Relaxed structures: Co14Al23Ge

A second Ge atom was put on Al sites at different distances from the first, in Ge-doped Co7Al12. All runs used one cell of 38 atoms, in which the atoms and the lattice relaxed.

Co14Al23Ge (P1), relaxed in r2SCAN:
38
Lattice="-3.9518 6.2552 -0.0063 5.3756 6.2489 -0.0147 2.3678 0.0319 -8.3287" pbc="T T T"
Co 2.364 0.048 -8.314
Co 3.082 6.286 -8.335
Al 1.118 2.146 -8.061
Al 1.825 8.391 -8.074
Co 3.474 2.272 -7.369
Co 4.16 8.514 -7.418
Al 0.376 6.275 -6.96
Al 5.068 6.304 -7.002
Al 2.408 4.445 -6.872
Al 3.142 10.684 -6.885
Al 1.958 0.879 -5.852
Al 2.704 7.1 -5.879
Al 0.181 3.351 -5.763
Ge 0.9 9.594 -5.731
Co 5.902 5.335 -4.984
Co 1.267 5.358 -4.961
Co 3.239 9.223 -4.959
Co 2.553 2.984 -4.938
Al 0.226 7.44 -4.217
Al 4.893 7.451 -4.238
Al -1.122 5.067 -4.113
Al 3.532 5.078 -4.081
Co 0.535 3.296 -3.408
Co -2.151 7.173 -3.393
Co 2.515 7.181 -3.395
Co 1.238 9.553 -3.412
Al 2.888 2.922 -2.572
Al 3.607 9.178 -2.587
Al 1.117 5.396 -2.485
Al 1.836 11.648 -2.493
Al 0.655 1.851 -1.47
Al 1.366 8.102 -1.488
Al -1.246 6.264 -1.391
Al 3.423 6.274 -1.401
Co 0.348 10.29 -0.952
Co -0.361 4.036 -0.94
Al 1.982 4.165 -0.286
Al 2.694 10.412 -0.283

Co14Al23Ge (P1), relaxed in PBEsol:
38
Lattice="-3.9581 6.2551 -0.0025 5.3732 6.2419 -0.0133 2.3709 0.0265 -8.3345" pbc="T T T"
Co 2.367 0.043 -8.318
Co 3.08 6.278 -8.34
Al 1.116 2.138 -8.066
Al 1.819 8.377 -8.082
Co 3.474 2.266 -7.368
Co 4.152 8.504 -7.417
Al 0.36 6.273 -6.952
Al 5.049 6.295 -6.992
Al 2.406 4.441 -6.877
Al 3.128 10.673 -6.892
Al 1.952 0.88 -5.854
Al 2.688 7.105 -5.877
Al 0.176 3.342 -5.759
Ge 0.891 9.582 -5.725
Co 5.9 5.328 -4.987
Co 1.263 5.355 -4.961
Co 3.233 9.217 -4.962
Co 2.552 2.98 -4.945
Al 0.222 7.437 -4.208
Al 4.89 7.445 -4.228
Al -1.124 5.062 -4.127
Al 3.533 5.072 -4.1
Co 0.537 3.291 -3.404
Co -2.154 7.166 -3.39
Co 2.514 7.171 -3.394
Co 1.233 9.543 -3.407
Al 2.892 2.922 -2.581
Al 3.608 9.175 -2.592
Al 1.12 5.386 -2.485
Al 1.833 11.634 -2.493
Al 0.662 1.848 -1.465
Al 1.37 8.097 -1.481
Al -1.239 6.253 -1.397
Al 3.433 6.262 -1.406
Co 0.345 10.283 -0.953
Co -0.358 4.031 -0.94
Al 1.984 4.164 -0.28
Al 2.69 10.407 -0.278

Co7Al11Ge (P1), close pair, relaxed in r2SCAN:
38
Lattice="-3.9288 6.237 -0.0099 5.371 6.2476 -0.0378 2.3779 0.0521 -8.3782" pbc="T T T"
Co 2.379 0.068 -8.374
Co 3.094 6.3 -8.391
Al 1.134 2.157 -8.119
Al 1.854 8.398 -8.14
Co 3.482 2.308 -7.453
Co 4.189 8.533 -7.489
Al 5.091 6.321 -7.073
Al 0.418 6.301 -7.039
Al 2.422 4.457 -6.913
Al 3.185 10.693 -6.944
Al 1.975 0.891 -5.908
Al 2.752 7.107 -5.948
Al 0.219 3.351 -5.794
Ge 0.949 9.587 -5.808
Co 2.606 2.973 -4.977
Co 1.26 5.408 -5.003
Co 5.907 5.352 -5.037
Co 3.266 9.215 -5.014
Al 4.906 7.455 -4.283
Ge 0.206 7.41 -4.17
Al -1.117 5.039 -4.138
Al 3.533 5.088 -4.138
Co 1.226 9.525 -3.471
Co 0.533 3.3 -3.438
Co -2.103 7.154 -3.409
Co 2.496 7.174 -3.429
Al 2.861 2.967 -2.585
Al 3.606 9.171 -2.632
Al 1.125 5.368 -2.482
Al 1.857 11.616 -2.542
Al 0.651 1.85 -1.494
Al 1.39 8.101 -1.489
Al -1.245 6.242 -1.386
Al 3.429 6.264 -1.44
Co 0.367 10.27 -0.968
Co -0.355 4.021 -0.941
Al 1.985 4.172 -0.281
Al 2.709 10.402 -0.305

Co7Al11Ge (P1), close pair, relaxed in PBEsol:
38
Lattice="-3.9356 6.2385 -0.005 5.3674 6.241 -0.0349 2.3804 0.0444 -8.3817" pbc="T T T"
Co 2.383 0.06 -8.376
Co 3.089 6.29 -8.39
Al 1.132 2.146 -8.12
Al 1.847 8.386 -8.144
Co 4.179 8.522 -7.483
Co 3.48 2.301 -7.447
Al 5.068 6.313 -7.056
Al 0.4 6.299 -7.027
Al 2.418 4.451 -6.913
Al 3.17 10.682 -6.946
Al 1.97 0.889 -5.907
Al 2.729 7.115 -5.941
Al 0.215 3.343 -5.788
Ge 0.94 9.573 -5.798
Co 2.605 2.965 -4.98
Co 5.904 5.343 -5.039
Co 1.256 5.406 -5.002
Co 3.261 9.209 -5.013
Al 4.902 7.447 -4.271
Al -1.117 5.036 -4.152
Al 3.532 5.08 -4.155
Ge 0.206 7.412 -4.168
Co 1.219 9.515 -3.464
Co 0.533 3.295 -3.433
Co -2.107 7.145 -3.405
Co 2.494 7.164 -3.424
Al 2.865 2.964 -2.591
Al 3.606 9.169 -2.634
Al 1.124 5.36 -2.483
Al 1.851 11.602 -2.539
Al 0.657 1.848 -1.49
Al 1.389 8.094 -1.483
Al -1.238 6.233 -1.392
Al 3.437 6.252 -1.443
Co 0.363 10.265 -0.966
Co -0.353 4.017 -0.937
Al 1.986 4.172 -0.274
Al 2.704 10.398 -0.298

Co7Al11Ge (P1), middle pair, relaxed in r2SCAN:
38
Lattice="-3.9543 6.2675 0.025 5.3654 6.2526 -0.0275 2.405 0.0131 -8.3527" pbc="T T T"
Co 3.134 6.277 -8.327
Al 1.161 2.126 -8.091
Al 1.852 8.374 -8.102
Co 3.508 2.267 -7.402
Co 4.182 8.506 -7.444
Al 0.394 6.276 -6.954
Ge 5.028 6.371 -6.971
Al 2.406 4.421 -6.889
Al 3.146 10.682 -6.922
Al 1.996 0.874 -5.878
Al 0.202 3.342 -5.758
Al 2.667 7.135 -5.85
Ge 0.924 9.553 -5.717
Co 5.881 5.344 -5.065
Co 2.572 2.973 -4.954
Co 1.283 5.356 -4.966
Co 3.264 9.238 -4.967
Al 0.229 7.432 -4.181
Al 4.883 7.46 -4.197
Al -1.114 5.071 -4.123
Al 3.536 5.065 -4.095
Co 0.535 3.293 -3.408
Co -2.142 7.171 -3.382
Co 2.527 7.177 -3.38
Co 1.238 9.556 -3.416
Al 2.887 2.923 -2.587
Al 3.603 9.203 -2.585
Al 1.138 5.379 -2.476
Al 1.852 11.639 -2.501
Al 0.673 1.849 -1.472
Al 1.37 8.107 -1.491
Al 3.458 6.246 -1.42
Al -1.231 6.252 -1.381
Co -0.338 4.038 -0.919
Co 0.363 10.278 -0.945
Al 2.011 4.183 -0.258
Al 2.698 10.425 -0.269
Co -3.929 6.277 0.021

Co7Al11Ge (P1), middle pair, relaxed in PBEsol:
38
Lattice="-3.9595 6.2664 0.0285 5.3638 6.2459 -0.026 2.4076 0.0081 -8.3573" pbc="T T T"
Co 3.133 6.268 -8.334
Al 1.16 2.114 -8.098
Al 1.849 8.359 -8.103
Co 3.507 2.26 -7.4
Co 4.179 8.493 -7.438
Ge 5.007 6.352 -6.96
Al 2.409 4.42 -6.89
Al 0.379 6.272 -6.943
Al 3.137 10.673 -6.926
Al 1.986 0.878 -5.879
Al 0.2 3.332 -5.755
Al 2.657 7.134 -5.845
Ge 0.914 9.545 -5.712
Co 5.881 5.338 -5.065
Co 2.573 2.97 -4.96
Co 1.278 5.352 -4.964
Co 3.256 9.234 -4.971
Al 0.226 7.428 -4.172
Al 4.881 7.455 -4.195
Al -1.115 5.067 -4.137
Al 3.538 5.06 -4.114
Co 0.536 3.289 -3.404
Co -2.145 7.163 -3.38
Co 2.525 7.167 -3.378
Co 1.233 9.547 -3.411
Al 2.892 2.923 -2.595
Al 3.604 9.199 -2.592
Al 1.138 5.37 -2.476
Al 1.847 11.627 -2.5
Al 0.68 1.849 -1.47
Al 1.375 8.101 -1.483
Al -1.226 6.242 -1.384
Al 3.464 6.235 -1.421
Co -0.336 4.033 -0.919
Co 0.359 10.271 -0.943
Al 2.012 4.18 -0.252
Al 2.696 10.418 -0.265
Co -3.928 6.276 0.02

Co7Al11Ge (P-1), far pair, relaxed in r2SCAN:
{"group": "P-1", "cell": {"a": 7.413, "b": 8.23, "c": 8.674, "alpha": 100.83, "beta": 98.15, "gamma": 107.12}, "sites": [["Al", "2i", 0.0473, 0.9101, 0.7027], ["Al", "2i", 0.1444, 0.8495, 0.1746], ["Al", "2i", 0.1804, 0.5155, 0.0338], ["Al", "2i", 0.214, 0.4006, 0.4917], ["Al", "2i", 0.2497, 0.2442, 0.8387], ["Al", "2i", 0.2524, 0.2506, 0.1663], ["Al", "2i", 0.289, 0.0975, 0.5063], ["Al", "2i", 0.3207, 0.9835, 0.9674], ["Al", "2i", 0.3588, 0.6516, 0.8243], ["Al", "2i", 0.459, 0.5918, 0.296], ["Al", "2i", 0.4625, 0.9301, 0.6912], ["Co", "1a", 0, 0, 0], ["Co", "1e", 0.5, 0.5, 0], ["Co", "2i", 0.0096, 0.1567, 0.5964], ["Co", "2i", 0.0591, 0.6997, 0.8843], ["Co", "2i", 0.1487, 0.6742, 0.5927], ["Co", "2i", 0.3483, 0.822, 0.407], ["Co", "2i", 0.4372, 0.795, 0.111], ["Co", "2i", 0.4927, 0.3472, 0.4051], ["Ge", "2i", 0.0413, 0.5724, 0.3135]]}

Co7Al11Ge (P-1), far pair, relaxed in PBEsol:
{"group": "P-1", "cell": {"a": 7.417, "b": 8.222, "c": 8.679, "alpha": 100.79, "beta": 98.24, "gamma": 107.07}, "sites": [["Al", "2i", 0.0484, 0.9102, 0.7023], ["Al", "2i", 0.1434, 0.8484, 0.1739], ["Al", "2i", 0.1801, 0.5144, 0.0325], ["Al", "2i", 0.2143, 0.4009, 0.4934], ["Al", "2i", 0.2509, 0.2497, 0.1671], ["Al", "2i", 0.2514, 0.2454, 0.8371], ["Al", "2i", 0.289, 0.0971, 0.5048], ["Al", "2i", 0.3208, 0.984, 0.9674], ["Al", "2i", 0.3594, 0.6519, 0.8244], ["Al", "2i", 0.4564, 0.5913, 0.2963], ["Al", "2i", 0.4622, 0.9306, 0.6903], ["Co", "1a", 0, 0, 0], ["Co", "1e", 0.5, 0.5, 0], ["Co", "2i", 0.01, 0.1567, 0.5966], ["Co", "2i", 0.0592, 0.6997, 0.8835], ["Co", "2i", 0.1488, 0.6739, 0.593], ["Co", "2i", 0.3476, 0.8217, 0.4065], ["Co", "2i", 0.4366, 0.7946, 0.1112], ["Co", "2i", 0.4922, 0.3473, 0.4051], ["Ge", "2i", 0.0416, 0.572, 0.3142]]}
